Relaxed structures from a DFT study of the etch step (*O)Si(OH)3 + H2O(g) → *OH + Si(OH)4(g) (H2O breaking the last Si-O back bond, with a neighbouring group of the surface as the proton's relay; once the site has reacted with 2 H2O) on amorphous SiO2 with 4.1 OH per nm²

They can include metastable forms, forms that only their symmetry keeps from distorting, and reference structures, such as a clean host or a free molecule. Many lattices were held, and may come from another functional. Learned potentials proposed many of the starting structures, and made any amorphous part.

A slab (18 H, 63 O and 29 Si atoms), relaxed in r2SCAN+rVV10 with the first 34 atoms held:
110
Lattice="12.0481 0 0 -0.1842 12.0409 0 0 0 27.5" pbc="T T F"
H 6.495 8.504 6
H 1.397 2.37 6.221
H 5.891 4.253 6.189
H 11.44 11.547 6.235
O 0.269 11.591 6.618
O 0.771 2.226 6.933
O 8.161 3.645 7.092
H 10.633 4.226 7.212
Si 6.606 3.958 7.436
Si 6.571 8.685 7.449
Si 0.771 0.764 7.654
O 7.192 10.182 7.743
H 2.94 4.14 7.884
Si 9.444 3.98 8.027
O 5.941 2.668 8.148
O 7.549 7.546 8.092
O 5.076 8.57 8.086
O 2.237 0.405 8.21
O 6.488 5.182 8.481
O 9.145 0.083 8.704
O 11.695 0.874 8.784
O 9.067 5.368 8.81
O 3.884 10.753 8.875
O 9.703 2.679 8.951
Si 7.654 6.183 8.968
Si 7.948 10.878 9
Si 3.326 0.06 9.347
Si 10.2 1.178 9.301
Si 4.285 9.267 9.312
O 8.806 9.659 9.647
O 2.968 8.441 9.835
O 6.863 11.426 10.101
O 5.329 9.28 10.562
O 2.308 11.819 10.685
Si 2.976 4.29 9.339
O 2.867 5.875 9.54
O 4.452 1.178 9.651
Si 5.338 2.529 9.656
O 4.371 3.776 9.969
O 1.801 3.528 10.155
O 7.314 6.463 10.516
Si 2.885 7.043 10.625
O 6.482 2.616 10.803
O 10.292 1.051 10.905
Si 9.19 9.481 11.219
O 11.645 3.231 11.407
O 1.523 6.994 11.477
O 4.238 6.992 11.527
O 10.665 10.008 11.548
Si 1.196 3.286 11.64
O 8.969 3.178 11.716
O 9.06 7.942 11.706
Si 7.08 11.474 11.722
Si 10.373 2.364 11.862
Si 5.03 8.373 11.9
Si 7.547 2.436 12.006
Si 7.703 7.064 11.955
Si 1.983 0.255 12.143
O 7.901 0.862 12.085
O 8.147 10.334 12.098
O 1.822 1.888 12.23
H 10.758 6.755 12.281
O 11.292 5.967 12.465
O 6.464 7.96 12.522
O 0.373 11.637 12.467
O 1.454 4.589 12.616
Si 0.851 6.118 12.663
O 5.844 11.279 12.749
O 4.005 9.192 12.825
Si 11.311 10.576 12.922
O 8.054 5.914 13.01
O 2.816 11.628 13.212
O 10.66 1.934 13.382
O 7.057 2.83 13.497
O 11.855 9.259 13.691
H 10.369 4.677 13.898
Si 3.342 10.234 13.869
O 10.267 11.384 13.866
O 1.156 6.961 14.024
Si 5.877 11.303 14.41
Si 10.208 0.828 14.466
Si 8.632 5.819 14.526
O 9.715 4.62 14.61
Si 0.89 8.464 14.604
O 2.195 9.413 14.638
O 6.143 0.787 14.906
O 8.677 1.097 14.865
Si 7.274 1.944 14.87
O 9.259 7.28 14.905
O 4.48 10.67 14.916
O 6.992 10.314 15.02
H 7.935 10.508 15.175
O 7.454 5.459 15.592
O 11.175 0.955 15.779
O 9.358 9.726 16.009
H 7.214 3.832 16.057
H 7.11 6.223 16.088
O 7.154 2.862 16.167
Si 9.016 8.175 16.246
O 0.442 8.365 16.157
H 11.083 1.768 16.286
H 6.905 8.738 16.33
H 11.77 7.79 16.46
H 10.147 10.123 16.498
O 7.447 8.014 16.691
H 11.53 11.53 16.818
H 0.034 10.068 16.974
O 10.015 7.483 17.348
O 11.392 10.682 17.275
H 10.004 7.839 18.241

A slab (18 H, 63 O and 29 Si atoms), relaxed in r2SCAN+rVV10 with the first 34 atoms held:
110
Lattice="12.0481 0 0 -0.1842 12.0409 0 0 0 27.5" pbc="T T F"
H 6.495 8.504 6
H 1.397 2.37 6.221
H 5.891 4.253 6.189
H 11.44 11.547 6.235
O 0.269 11.591 6.618
O 0.771 2.226 6.933
O 8.161 3.645 7.092
H 10.633 4.226 7.212
Si 6.606 3.958 7.436
Si 6.571 8.685 7.449
Si 0.771 0.764 7.654
O 7.192 10.182 7.743
H 2.94 4.14 7.884
Si 9.444 3.98 8.027
O 5.941 2.668 8.148
O 7.549 7.546 8.092
O 5.076 8.57 8.086
O 2.237 0.405 8.21
O 6.488 5.182 8.481
O 9.145 0.083 8.704
O 11.695 0.874 8.784
O 9.067 5.368 8.81
O 3.884 10.753 8.875
O 9.703 2.679 8.951
Si 7.654 6.183 8.968
Si 7.948 10.878 9
Si 3.326 0.06 9.347
Si 10.2 1.178 9.301
Si 4.285 9.267 9.312
O 8.806 9.659 9.647
O 2.968 8.441 9.835
O 6.863 11.426 10.101
O 5.329 9.28 10.562
O 2.308 11.819 10.685
Si 2.975 4.29 9.344
O 2.853 5.874 9.554
O 4.453 1.179 9.655
Si 5.343 2.531 9.66
O 4.375 3.779 9.969
O 1.806 3.525 10.169
O 7.293 6.487 10.501
Si 2.883 7.046 10.636
O 6.491 2.622 10.808
O 10.301 1.045 10.905
Si 9.197 9.478 11.213
O 11.662 3.216 11.445
O 1.536 6.999 11.512
O 4.245 6.993 11.526
O 10.675 10.012 11.513
O 8.991 3.163 11.74
Si 1.214 3.286 11.661
O 9.061 7.939 11.704
Si 7.087 11.469 11.722
Si 10.392 2.338 11.886
Si 7.694 7.073 11.937
Si 5.031 8.376 11.901
Si 7.559 2.43 12.011
Si 1.996 0.255 12.147
O 7.91 0.856 12.074
O 8.156 10.329 12.096
O 1.854 1.891 12.248
H 10.776 6.75 12.34
O 11.309 5.958 12.508
O 6.467 7.971 12.526
O 0.371 11.665 12.462
O 1.475 4.59 12.637
Si 0.87 6.12 12.702
O 4.006 9.192 12.826
O 5.863 11.276 12.765
O 8.017 5.875 12.948
Si 11.325 10.573 12.887
O 2.817 11.619 13.224
O 10.682 1.888 13.401
O 7.073 2.806 13.509
O 11.902 9.252 13.617
H 10.327 4.666 13.907
Si 3.35 10.225 13.884
O 10.267 11.34 13.85
O 1.163 6.961 14.069
Si 5.898 11.296 14.426
Si 10.229 0.784 14.495
Si 8.558 5.813 14.471
O 9.637 4.598 14.585
Si 0.882 8.48 14.617
O 2.205 9.408 14.657
O 9.202 7.258 14.834
O 6.155 0.781 14.931
O 8.683 1.024 14.857
Si 7.313 1.914 14.876
O 4.504 10.653 14.922
O 7.039 10.323 15.04
H 7.975 10.565 15.09
O 7.361 5.471 15.525
O 11.066 0.957 15.866
H 12.025 0.966 15.85
H 7.174 3.827 16.004
H 7.08 6.235 16.064
O 0.303 8.483 16.117
O 9.563 9.591 16.118
H 10.514 9.758 16.113
O 7.272 2.866 16.161
Si 9.12 8.041 16.282
H 9.997 4.334 16.446
H 7.036 8.739 16.363
H 11.798 7.797 16.526
O 7.55 8.005 16.739
O 10.105 7.283 17.317
O 9.983 4.607 17.379
H 10.023 6.301 17.432
H 9.287 4.073 17.777

A slab (18 H, 63 O and 29 Si atoms), relaxed in r2SCAN+rVV10 with the first 34 atoms held:
110
Lattice="12.0481 0 0 -0.1842 12.0409 0 0 0 27.5" pbc="T T F"
H 6.495 8.504 6
H 1.397 2.37 6.221
H 5.891 4.253 6.189
H 11.44 11.547 6.235
O 0.269 11.591 6.618
O 0.771 2.226 6.933
O 8.161 3.645 7.092
H 10.633 4.226 7.212
Si 6.606 3.958 7.436
Si 6.571 8.685 7.449
Si 0.771 0.764 7.654
O 7.192 10.182 7.743
H 2.94 4.14 7.884
Si 9.444 3.98 8.027
O 5.941 2.668 8.148
O 7.549 7.546 8.092
O 5.076 8.57 8.086
O 2.237 0.405 8.21
O 6.488 5.182 8.481
O 9.145 0.083 8.704
O 11.695 0.874 8.784
O 9.067 5.368 8.81
O 3.884 10.753 8.875
O 9.703 2.679 8.951
Si 7.654 6.183 8.968
Si 7.948 10.878 9
Si 3.326 0.06 9.347
Si 10.2 1.178 9.301
Si 4.285 9.267 9.312
O 8.806 9.659 9.647
O 2.968 8.441 9.835
O 6.863 11.426 10.101
O 5.329 9.28 10.562
O 2.308 11.819 10.685
Si 2.974 4.288 9.342
O 2.863 5.873 9.543
O 4.454 1.177 9.652
Si 5.34 2.529 9.658
O 4.371 3.776 9.97
O 1.8 3.528 10.163
O 7.308 6.461 10.516
Si 2.887 7.043 10.625
O 6.487 2.617 10.804
O 10.294 1.048 10.906
Si 9.197 9.475 11.214
O 11.653 3.218 11.433
O 1.53 6.998 11.486
O 4.243 6.99 11.523
O 10.681 9.985 11.523
O 8.98 3.173 11.722
Si 1.203 3.283 11.652
O 9.059 7.934 11.7
Si 7.087 11.471 11.72
Si 10.379 2.348 11.882
Si 5.03 8.373 11.899
Si 7.554 2.435 12.004
Si 7.697 7.067 11.95
Si 1.985 0.252 12.146
O 7.903 0.86 12.087
O 8.15 10.326 12.091
O 1.839 1.887 12.237
H 10.769 6.755 12.254
O 11.298 5.969 12.46
O 6.464 7.966 12.523
O 0.371 11.643 12.463
O 1.461 4.592 12.623
Si 0.856 6.12 12.668
O 5.85 11.277 12.749
O 4.005 9.187 12.827
Si 11.305 10.575 12.9
O 8.035 5.916 13.013
O 2.819 11.619 13.213
O 10.647 1.917 13.404
O 7.068 2.832 13.497
O 11.863 9.267 13.678
O 10.209 11.367 13.787
H 10.389 4.756 13.924
Si 3.345 10.229 13.874
O 1.146 6.965 14.033
Si 5.878 11.317 14.407
Si 10.203 0.785 14.475
Si 8.627 5.886 14.523
Si 0.887 8.476 14.602
O 2.204 9.405 14.65
O 9.749 4.731 14.652
O 6.13 0.802 14.903
O 8.669 1.078 14.878
Si 7.28 1.944 14.868
O 9.19 7.383 14.862
O 4.495 10.658 14.916
O 7.025 10.358 15.027
H 7.952 10.618 15.139
O 7.493 5.507 15.636
O 11.175 0.788 15.765
H 7.217 3.843 16.042
H 7.068 6.274 16.058
O 9.468 9.748 16.082
O 7.169 2.875 16.161
O 0.419 8.374 16.152
Si 9.002 8.223 16.253
H 6.904 8.819 16.306
H 11.755 7.778 16.426
H 11.004 1.4 16.483
O 7.429 8.095 16.692
H 10.146 10.103 16.721
H -0.009 9.877 17.289
O 9.968 7.532 17.394
H 9.735 6.649 17.698
O 11.382 10.377 17.807
H 11.209 9.805 18.562

A slab (14 H, 59 O and 28 Si atoms), relaxed in r2SCAN+rVV10 with the first 34 atoms held:
101
Lattice="12.0481 0 0 -0.1842 12.0409 0 0 0 27.5" pbc="T T F"
H 6.495 8.504 6
H 1.397 2.37 6.221
H 5.891 4.253 6.189
H 11.44 11.547 6.235
O 0.269 11.591 6.618
O 0.771 2.226 6.933
O 8.161 3.645 7.092
H 10.633 4.226 7.212
Si 6.606 3.958 7.436
Si 6.571 8.685 7.449
Si 0.771 0.764 7.654
O 7.192 10.182 7.743
H 2.94 4.14 7.884
Si 9.444 3.98 8.027
O 5.941 2.668 8.148
O 7.549 7.546 8.092
O 5.076 8.57 8.086
O 2.237 0.405 8.21
O 6.488 5.182 8.481
O 9.145 0.083 8.704
O 11.695 0.874 8.784
O 9.067 5.368 8.81
O 3.884 10.753 8.875
O 9.703 2.679 8.951
Si 7.654 6.183 8.968
Si 7.948 10.878 9
Si 3.326 0.06 9.347
Si 10.2 1.178 9.301
Si 4.285 9.267 9.312
O 8.806 9.659 9.647
O 2.968 8.441 9.835
O 6.863 11.426 10.101
O 5.329 9.28 10.562
O 2.308 11.819 10.685
Si 2.984 4.282 9.341
O 2.884 5.869 9.53
O 4.457 1.174 9.654
Si 5.348 2.524 9.659
O 4.379 3.769 9.976
O 1.808 3.524 10.161
O 7.331 6.444 10.528
Si 2.896 7.037 10.614
O 6.511 2.61 10.788
O 10.295 1.042 10.903
Si 9.185 9.485 11.216
O 11.676 3.196 11.455
O 1.534 6.982 11.46
O 4.248 6.987 11.517
O 10.65 10.041 11.524
O 9.001 3.161 11.748
Si 1.229 3.272 11.656
O 9.066 7.947 11.696
Si 7.071 11.481 11.714
Si 10.398 2.327 11.894
Si 5.035 8.368 11.899
Si 7.565 2.431 12.003
Si 7.718 7.062 11.962
Si 1.984 0.248 12.149
O 7.915 0.854 12.086
O 8.125 10.323 12.103
O 1.886 1.886 12.243
H 10.79 6.748 12.338
O 0.331 11.71 12.449
O 11.326 5.95 12.465
O 6.471 7.957 12.516
O 1.493 4.584 12.62
Si 0.884 6.109 12.657
O 5.816 11.308 12.719
O 4.015 9.168 12.848
Si 11.304 10.608 12.893
O 8.072 5.955 13.064
O 2.77 11.562 13.226
O 10.683 1.863 13.402
O 7.042 2.83 13.478
O -0.112 9.29 13.585
H 10.468 4.645 13.931
Si 3.353 10.201 13.905
O 10.217 11.323 13.871
O 1.203 6.972 14.004
H 7.918 10.322 14.408
Si 5.893 11.313 14.382
Si 10.198 0.779 14.505
Si 8.801 5.902 14.521
O 9.804 4.636 14.634
Si 0.885 8.478 14.557
O 9.496 7.364 14.679
O 2.233 9.359 14.714
O 6.131 0.795 14.904
O 8.672 1.131 14.866
Si 7.262 1.954 14.858
O 7.101 10.383 14.913
O 4.512 10.666 14.921
H 10.147 7.541 15.37
O 7.71 5.589 15.701
O 11.148 0.818 15.812
H 7.06 6.271 15.892
H 7.308 3.855 16.036
O 0.092 8.334 15.972
O 7.111 2.906 16.134
H 11.023 1.541 16.431
H 0.581 8.056 16.749

A slab (14 H, 59 O and 28 Si atoms), relaxed in r2SCAN+rVV10 with the first 34 atoms held:
101
Lattice="12.0481 0 0 -0.1842 12.0409 0 0 0 27.5" pbc="T T F"
H 6.495 8.504 6
H 1.397 2.37 6.221
H 5.891 4.253 6.189
H 11.44 11.547 6.235
O 0.269 11.591 6.618
O 0.771 2.226 6.933
O 8.161 3.645 7.092
H 10.633 4.226 7.212
Si 6.606 3.958 7.436
Si 6.571 8.685 7.449
Si 0.771 0.764 7.654
O 7.192 10.182 7.743
H 2.94 4.14 7.884
Si 9.444 3.98 8.027
O 5.941 2.668 8.148
O 7.549 7.546 8.092
O 5.076 8.57 8.086
O 2.237 0.405 8.21
O 6.488 5.182 8.481
O 9.145 0.083 8.704
O 11.695 0.874 8.784
O 9.067 5.368 8.81
O 3.884 10.753 8.875
O 9.703 2.679 8.951
Si 7.654 6.183 8.968
Si 7.948 10.878 9
Si 3.326 0.06 9.347
Si 10.2 1.178 9.301
Si 4.285 9.267 9.312
O 8.806 9.659 9.647
O 2.968 8.441 9.835
O 6.863 11.426 10.101
O 5.329 9.28 10.562
O 2.308 11.819 10.685
Si 2.984 4.284 9.34
O 2.89 5.873 9.521
O 4.457 1.174 9.653
Si 5.346 2.525 9.66
O 4.378 3.771 9.974
O 1.81 3.529 10.165
O 7.323 6.443 10.527
Si 2.892 7.035 10.61
O 6.499 2.612 10.801
O 10.298 1.052 10.905
Si 9.192 9.482 11.216
O 11.673 3.206 11.447
O 1.525 6.972 11.449
O 4.244 6.985 11.517
O 10.663 10.022 11.528
O 8.992 3.169 11.738
Si 1.224 3.275 11.659
O 9.062 7.939 11.693
Si 7.08 11.473 11.714
Si 10.393 2.345 11.89
Si 5.019 8.374 11.895
Si 7.566 2.426 12.004
Si 7.698 7.072 11.958
O 7.918 0.851 12.076
O 8.138 10.324 12.096
Si 1.993 0.245 12.154
O 1.87 1.883 12.242
H 10.82 6.745 12.178
O 11.324 5.98 12.494
O 6.46 7.984 12.513
O 0.356 11.674 12.464
O 1.492 4.583 12.625
Si 0.894 6.112 12.666
O 5.828 11.297 12.725
O 3.987 9.174 12.826
Si 11.329 10.567 12.903
O 8.015 5.984 13.094
O 2.803 11.587 13.231
O 10.659 1.881 13.404
O 7.073 2.801 13.499
O -0.11 9.24 13.59
Si 3.344 10.202 13.899
O 10.255 11.307 13.883
O 1.221 6.96 14.011
H 10.456 5.532 14.094
Si 5.895 11.296 14.383
Si 10.236 0.767 14.496
Si 8.471 6.266 14.646
Si 0.898 8.458 14.6
O 2.221 9.382 14.705
H 7.866 8.501 14.844
H 8.007 10.737 14.825
O 6.152 0.769 14.92
O 8.683 1.026 14.854
Si 7.303 1.911 14.865
O 9.899 5.557 14.894
O 8.586 7.857 14.929
O 7.123 10.357 14.905
O 4.534 10.615 14.909
O 7.413 5.544 15.669
O 11.184 0.838 15.798
H 7.292 3.827 16.012
O 7.244 2.861 16.146
H 6.76 6.1 16.1
O 0.293 8.331 16.085
H 11.566 7.774 16.204
H 11.11 1.594 16.384

A slab (14 H, 59 O and 28 Si atoms), relaxed in r2SCAN+rVV10 with the first 34 atoms held:
101
Lattice="12.0481 0 0 -0.1842 12.0409 0 0 0 27.5" pbc="T T F"
H 6.495 8.504 6
H 1.397 2.37 6.221
H 5.891 4.253 6.189
H 11.44 11.547 6.235
O 0.269 11.591 6.618
O 0.771 2.226 6.933
O 8.161 3.645 7.092
H 10.633 4.226 7.212
Si 6.606 3.958 7.436
Si 6.571 8.685 7.449
Si 0.771 0.764 7.654
O 7.192 10.182 7.743
H 2.94 4.14 7.884
Si 9.444 3.98 8.027
O 5.941 2.668 8.148
O 7.549 7.546 8.092
O 5.076 8.57 8.086
O 2.237 0.405 8.21
O 6.488 5.182 8.481
O 9.145 0.083 8.704
O 11.695 0.874 8.784
O 9.067 5.368 8.81
O 3.884 10.753 8.875
O 9.703 2.679 8.951
Si 7.654 6.183 8.968
Si 7.948 10.878 9
Si 3.326 0.06 9.347
Si 10.2 1.178 9.301
Si 4.285 9.267 9.312
O 8.806 9.659 9.647
O 2.968 8.441 9.835
O 6.863 11.426 10.101
O 5.329 9.28 10.562
O 2.308 11.819 10.685
Si 2.987 4.283 9.34
O 2.897 5.872 9.522
O 4.458 1.173 9.654
Si 5.349 2.523 9.659
O 4.379 3.767 9.976
O 1.808 3.532 10.162
O 7.33 6.444 10.528
Si 2.897 7.036 10.61
O 6.511 2.609 10.789
O 10.296 1.043 10.903
Si 9.185 9.485 11.216
O 1.528 6.971 11.447
O 11.676 3.199 11.453
O 4.244 6.989 11.522
O 10.651 10.04 11.525
O 9.001 3.162 11.745
Si 1.228 3.273 11.656
O 9.065 7.947 11.695
Si 7.072 11.482 11.714
Si 10.398 2.329 11.893
Si 5.033 8.37 11.901
Si 7.567 2.432 12.003
Si 7.717 7.063 11.962
Si 1.985 0.248 12.149
O 7.915 0.855 12.086
O 8.125 10.324 12.102
O 1.884 1.887 12.24
H 10.793 6.749 12.344
O 11.328 5.953 12.48
O 6.469 7.957 12.516
O 0.334 11.708 12.451
O 1.494 4.582 12.625
Si 0.888 6.108 12.656
O 5.818 11.31 12.72
O 4.013 9.172 12.849
Si 11.306 10.606 12.894
O 8.071 5.956 13.064
O 2.774 11.567 13.227
O 10.684 1.865 13.401
O 7.045 2.83 13.479
O -0.112 9.287 13.586
H 10.478 4.673 13.949
Si 3.355 10.207 13.906
O 10.22 11.323 13.873
O 1.222 6.976 13.996
H 7.927 10.333 14.425
Si 5.896 11.314 14.383
Si 10.202 0.781 14.504
Si 8.793 5.912 14.525
O 9.807 4.656 14.647
Si 0.891 8.477 14.555
O 9.476 7.38 14.682
O 2.233 9.367 14.716
O 6.135 0.797 14.904
O 8.675 1.129 14.865
Si 7.267 1.955 14.859
O 7.1 10.381 14.916
O 4.514 10.669 14.923
H 10.134 7.557 15.367
O 7.697 5.591 15.699
O 11.154 0.822 15.809
H 7.035 6.264 15.878
H 7.308 3.858 16.034
O 0.097 8.32 15.967
O 7.12 2.907 16.135
H 11.041 1.555 16.418
H 0.58 8.003 16.733

A slab (14 H, 59 O and 28 Si atoms), relaxed in r2SCAN+rVV10 with the first 34 atoms held:
101
Lattice="12.0481 0 0 -0.1842 12.0409 0 0 0 27.5" pbc="T T F"
H 6.495 8.504 6
H 1.397 2.37 6.221
H 5.891 4.253 6.189
H 11.44 11.547 6.235
O 0.269 11.591 6.618
O 0.771 2.226 6.933
O 8.161 3.645 7.092
H 10.633 4.226 7.212
Si 6.606 3.958 7.436
Si 6.571 8.685 7.449
Si 0.771 0.764 7.654
O 7.192 10.182 7.743
H 2.94 4.14 7.884
Si 9.444 3.98 8.027
O 5.941 2.668 8.148
O 7.549 7.546 8.092
O 5.076 8.57 8.086
O 2.237 0.405 8.21
O 6.488 5.182 8.481
O 9.145 0.083 8.704
O 11.695 0.874 8.784
O 9.067 5.368 8.81
O 3.884 10.753 8.875
O 9.703 2.679 8.951
Si 7.654 6.183 8.968
Si 7.948 10.878 9
Si 3.326 0.06 9.347
Si 10.2 1.178 9.301
Si 4.285 9.267 9.312
O 8.806 9.659 9.647
O 2.968 8.441 9.835
O 6.863 11.426 10.101
O 5.329 9.28 10.562
O 2.308 11.819 10.685
Si 2.982 4.284 9.338
O 2.893 5.872 9.523
O 4.46 1.173 9.654
Si 5.348 2.525 9.659
O 4.371 3.763 9.978
O 1.794 3.53 10.149
O 7.334 6.45 10.523
Si 2.888 7.036 10.613
O 6.517 2.626 10.78
O 10.332 1.065 10.903
Si 9.174 9.494 11.224
O 1.516 6.957 11.445
O 11.665 3.278 11.477
O 4.231 6.992 11.528
O 10.637 10.055 11.536
O 9.013 3.178 11.739
Si 1.24 3.284 11.656
O 9.035 7.971 11.73
Si 7.07 11.5 11.714
Si 10.41 2.345 11.896
H 10.977 5.433 11.856
Si 5.027 8.371 11.904
Si 7.573 2.446 11.995
Si 7.708 7.059 11.965
O 7.936 0.872 12.059
O 8.116 10.341 12.105
Si 1.983 0.241 12.151
O 1.851 1.881 12.227
O 6.453 7.936 12.528
O 0.346 11.681 12.471
O 1.554 4.586 12.611
O 11.328 5.978 12.571
Si 0.904 6.102 12.677
O 5.815 11.353 12.718
O 4.017 9.189 12.844
Si 11.294 10.602 12.914
O 8.083 5.919 13.028
O 2.795 11.593 13.222
O 10.715 1.881 13.398
O 7.048 2.838 13.468
O 11.88 9.27 13.622
H 10.141 7.486 13.923
Si 3.351 10.22 13.904
O 10.207 11.35 13.874
O 1.173 6.982 14.006
H 10.5 4.398 14.272
H 7.949 10.442 14.446
Si 5.889 11.342 14.383
Si 10.207 0.816 14.508
Si 8.807 5.827 14.491
Si 0.874 8.486 14.602
O 9.619 4.437 14.655
O 9.696 7.179 14.726
O 2.209 9.392 14.682
O 6.131 0.823 14.908
O 8.669 1.132 14.853
Si 7.268 1.977 14.858
O 7.1 10.407 14.9
O 4.515 10.679 14.917
O 7.694 5.685 15.673
O 11.176 0.991 15.785
H 7.031 6.373 15.768
O 7.117 2.93 16.13
H 7.321 3.877 16.052
H 11.461 7.908 16.142
O 0.268 8.352 16.086
H 10.832 0.84 16.667

A slab (14 H, 59 O and 28 Si atoms), relaxed in r2SCAN+rVV10 with the first 34 atoms held:
101
Lattice="12.0481 0 0 -0.1842 12.0409 0 0 0 27.5" pbc="T T F"
H 6.495 8.504 6
H 1.397 2.37 6.221
H 5.891 4.253 6.189
H 11.44 11.547 6.236
O 0.269 11.59 6.618
O 0.771 2.226 6.933
O 8.161 3.645 7.092
H 10.634 4.226 7.212
Si 6.606 3.958 7.436
Si 6.571 8.685 7.449
Si 0.771 0.764 7.654
O 7.192 10.182 7.744
H 2.94 4.14 7.884
Si 9.444 3.98 8.027
O 5.941 2.668 8.148
O 7.549 7.546 8.092
O 5.076 8.57 8.086
O 2.237 0.405 8.21
O 6.488 5.182 8.481
O 9.145 0.083 8.704
O 11.695 0.874 8.784
O 9.067 5.368 8.81
O 3.884 10.753 8.875
O 9.703 2.679 8.951
Si 7.654 6.183 8.968
Si 7.948 10.878 9
Si 3.326 0.06 9.346
Si 10.2 1.178 9.301
Si 4.285 9.267 9.312
O 8.806 9.659 9.647
O 2.968 8.441 9.835
O 6.863 11.426 10.101
O 5.329 9.28 10.562
O 2.308 11.819 10.685
Si 2.989 4.286 9.339
O 2.913 5.875 9.515
O 4.46 1.171 9.654
Si 5.349 2.522 9.659
O 4.377 3.764 9.979
O 1.806 3.544 10.163
O 7.33 6.445 10.527
Si 2.899 7.034 10.607
O 6.511 2.609 10.788
O 10.296 1.043 10.903
Si 9.184 9.485 11.217
O 1.524 6.96 11.433
O 11.675 3.199 11.45
O 4.24 6.991 11.527
O 10.65 10.04 11.528
O 9.001 3.164 11.744
Si 1.227 3.276 11.656
O 9.065 7.947 11.695
Si 7.072 11.483 11.714
Si 10.398 2.33 11.892
Si 5.031 8.372 11.903
Si 7.567 2.433 12.002
Si 7.715 7.063 11.962
Si 1.983 0.251 12.147
O 7.916 0.856 12.086
O 8.124 10.324 12.104
O 1.885 1.889 12.237
H 10.791 6.75 12.333
O 0.331 11.713 12.447
O 11.327 5.957 12.485
O 6.468 7.958 12.517
O 1.49 4.58 12.63
Si 0.888 6.108 12.652
O 5.817 11.31 12.719
O 4.013 9.176 12.85
Si 11.304 10.612 12.895
O 8.07 5.955 13.063
O 2.769 11.569 13.228
O 10.682 1.869 13.401
O 7.045 2.834 13.477
O -0.111 9.296 13.592
H 10.468 4.676 13.944
Si 3.353 10.21 13.908
O 10.22 11.33 13.874
O 1.233 6.982 13.984
H 7.911 10.308 14.402
Si 5.894 11.318 14.382
Si 10.199 0.787 14.506
Si 8.788 5.918 14.527
Si 0.892 8.477 14.552
O 9.808 4.667 14.65
O 9.459 7.391 14.686
O 2.232 9.369 14.719
O 6.133 0.801 14.902
O 8.673 1.136 14.867
Si 7.263 1.96 14.859
O 7.1 10.389 14.916
O 4.512 10.675 14.922
H 10.14 7.569 15.348
O 7.69 5.595 15.698
O 11.148 0.833 15.813
H 7.058 6.287 15.91
H 7.296 3.864 16.031
O 0.091 8.302 15.959
O 7.116 2.912 16.134
H 11.006 1.549 16.437
H 0.538 7.869 16.689

A slab (14 H, 59 O and 28 Si atoms), relaxed in r2SCAN+rVV10 with the first 34 atoms held:
101
Lattice="12.0481 0 0 -0.1842 12.0409 0 0 0 27.5" pbc="T T F"
H 6.495 8.504 6
H 1.397 2.37 6.221
H 5.891 4.253 6.189
H 11.44 11.547 6.235
O 0.269 11.591 6.618
O 0.771 2.226 6.933
O 8.161 3.645 7.092
H 10.633 4.226 7.212
Si 6.606 3.958 7.436
Si 6.571 8.685 7.449
Si 0.771 0.764 7.654
O 7.192 10.182 7.743
H 2.94 4.14 7.884
Si 9.444 3.98 8.027
O 5.941 2.668 8.148
O 7.549 7.546 8.092
O 5.076 8.57 8.086
O 2.237 0.405 8.21
O 6.488 5.182 8.481
O 9.145 0.083 8.704
O 11.695 0.874 8.784
O 9.067 5.368 8.81
O 3.884 10.753 8.875
O 9.703 2.679 8.951
Si 7.654 6.183 8.968
Si 7.948 10.878 9
Si 3.326 0.06 9.347
Si 10.2 1.178 9.301
Si 4.285 9.267 9.312
O 8.806 9.659 9.647
O 2.968 8.441 9.835
O 6.863 11.426 10.101
O 5.329 9.28 10.562
O 2.308 11.819 10.685
Si 2.984 4.284 9.34
O 2.89 5.872 9.528
O 4.458 1.173 9.654
Si 5.347 2.524 9.659
O 4.377 3.768 9.976
O 1.805 3.531 10.159
O 7.333 6.445 10.528
Si 2.896 7.037 10.614
O 6.51 2.611 10.789
O 10.292 1.039 10.903
Si 9.184 9.487 11.217
O 11.677 3.189 11.452
O 1.533 6.979 11.46
O 4.247 6.988 11.52
O 10.65 10.044 11.523
O 9.002 3.16 11.746
Si 1.229 3.274 11.655
O 9.065 7.95 11.698
Si 7.069 11.483 11.713
Si 10.397 2.325 11.892
Si 5.034 8.369 11.901
Si 7.566 2.433 12.003
Si 7.718 7.063 11.963
Si 1.984 0.254 12.146
O 7.914 0.855 12.085
O 8.124 10.325 12.104
O 1.896 1.893 12.24
H 10.779 6.741 12.332
O 11.317 5.943 12.446
O 0.322 11.735 12.434
O 6.47 7.957 12.517
O 1.487 4.584 12.621
Si 0.871 6.106 12.652
O 5.813 11.311 12.716
O 4.012 9.171 12.848
Si 11.314 10.617 12.883
O 8.076 5.958 13.066
O 2.759 11.561 13.228
O 10.683 1.862 13.402
O 7.045 2.83 13.479
O -0.073 9.314 13.571
H 10.463 4.598 13.938
Si 3.35 10.203 13.906
O 10.229 11.318 13.878
O 1.173 6.966 14.003
H 7.905 10.313 14.382
Si 5.891 11.317 14.379
Si 10.199 0.778 14.503
Si 8.809 5.884 14.519
O 9.788 4.599 14.629
Si 0.895 8.47 14.557
O 9.541 7.329 14.687
O 2.236 9.362 14.725
O 6.133 0.797 14.904
O 8.672 1.124 14.861
Si 7.266 1.954 14.859
O 7.1 10.384 14.905
O 4.509 10.674 14.919
H 10.226 7.456 15.357
O 7.714 5.584 15.697
O 11.146 0.816 15.815
H 7.062 6.264 15.886
H 7.315 3.853 16.037
O 0.155 8.229 15.987
O 7.124 2.904 16.137
H 11.047 1.568 16.404
H 0.094 8.982 16.581
